Relaxed surfaces of InTeBrO3 (P21/c)

Miller indices refer to the conventional cell with roughly a = 8.8 Å, b = 7.0 Å, c = 7.3 Å, beta = 103.0°. A slab's termination, or an adsorbate's site, needn't be the most stable one. Unless it was free, the lattice is the bulk crystal's, which may come from another functional.

A (100) slab (8 Br, 8 In, 24 O and 8 Te atoms), relaxed in r2SCAN+rVV10:
48
Lattice="6.8352 0 0 0 7.1558 0 0 0 29.4995" pbc="T T F"
Br 5.434 1.603 7.064
Br 4.819 5.181 7.064
Te 1.822 1.603 8.938
Te 1.595 5.181 8.938
O 3.031 0.147 9.088
O 3.03 3.061 9.084
In 5.126 3.391 9.07
O 0.387 3.725 9.088
O 0.388 6.639 9.084
In 5.127 6.969 9.07
O 5.37 1.602 10.283
O 4.883 5.18 10.283
O 1.453 1.605 10.82
O 1.965 5.183 10.82
O 3.793 0.149 12.02
O 3.8 3.063 12.003
In 1.713 3.395 12.021
O 6.46 3.727 12.02
O 6.453 6.641 12.003
In 1.705 6.973 12.021
Te 5.007 1.603 12.17
Te 5.246 5.181 12.17
Br 1.428 1.616 14.044
Br 1.99 5.193 14.044
Br 4.846 3.241 15.455
Br 5.407 6.819 15.455
Te 1.589 3.254 17.33
Te 1.829 6.831 17.33
O 3.042 1.13 17.479
In 5.131 1.462 17.479
O 0.382 1.793 17.496
O 0.375 4.708 17.479
In 5.122 5.04 17.479
O 3.035 5.371 17.496
O 4.87 3.251 18.68
O 5.382 6.829 18.68
O 1.952 3.254 19.216
O 1.465 6.832 19.216
O 3.804 1.132 20.411
In 1.708 1.465 20.43
O 6.448 1.796 20.415
O 6.449 4.71 20.411
In 1.71 5.043 20.43
O 3.805 5.374 20.415
Te 5.24 3.253 20.562
Te 5.013 6.831 20.562
Br 2.016 3.253 22.436
Br 1.401 6.831 22.436

A (100) slab (12 Br, 12 In, 36 O and 12 Te atoms), relaxed in r2SCAN+rVV10 with the first 28 atoms held:
72
Lattice="6.8352 0 0 0 7.1558 0 0 0 37.7663" pbc="T T F"
Br 1.41 1.633 14.063
Br 2.008 5.21 14.063
Br 4.827 3.224 15.437
Br 5.426 6.802 15.437
Te 1.57 3.235 17.259
Te 1.847 6.813 17.259
O 3.043 1.106 17.4
In 5.128 1.446 17.443
O 0.379 1.784 17.429
O 0.375 4.684 17.4
In 5.125 5.024 17.443
O 3.038 5.361 17.429
O 4.889 3.236 18.634
O 5.364 6.814 18.634
O 1.946 3.239 19.132
O 1.471 6.817 19.132
O 3.797 1.114 20.337
In 1.71 1.451 20.323
O 6.456 4.692 20.337
In 1.707 5.029 20.323
O 6.46 1.791 20.366
O 3.793 5.369 20.366
Te 5.265 3.241 20.507
Te 4.988 6.819 20.507
Br 2.008 3.251 22.33
Br 1.41 6.829 22.33
Br 4.827 1.265 23.704
Br 5.426 4.843 23.704
Br 5.434 1.612 7.078
Br 4.819 5.189 7.078
Te 1.822 1.611 8.954
Te 1.595 5.189 8.954
O 3.031 0.155 9.104
O 3.03 3.069 9.099
In 5.125 3.4 9.084
O 0.386 3.733 9.104
O 0.388 6.647 9.099
In 5.127 6.978 9.084
O 5.37 1.611 10.297
O 4.883 5.189 10.297
O 1.453 1.613 10.837
O 1.965 5.191 10.837
O 3.791 0.16 12.037
O 3.799 3.072 12.016
In 1.713 3.403 12.037
O 6.462 3.738 12.037
O 6.453 6.65 12.016
In 1.704 6.981 12.037
Te 5.007 1.612 12.183
Te 5.246 5.19 12.183
Te 1.589 1.285 25.583
Te 1.829 4.863 25.583
O 0.373 2.738 25.729
In 5.122 3.073 25.729
O 3.044 6.316 25.729
In 5.131 6.651 25.729
O 3.036 3.403 25.75
O 0.382 6.981 25.75
O 4.871 1.285 26.93
O 5.382 4.862 26.93
O 1.952 1.286 27.47
O 1.465 4.864 27.47
O 6.449 2.743 28.663
In 1.71 3.076 28.682
O 3.806 3.407 28.667
O 3.804 6.321 28.663
In 1.708 6.653 28.682
O 6.447 6.985 28.667
Te 5.24 1.287 28.812
Te 5.013 4.865 28.812
Br 2.016 1.286 30.689
Br 1.401 4.864 30.689
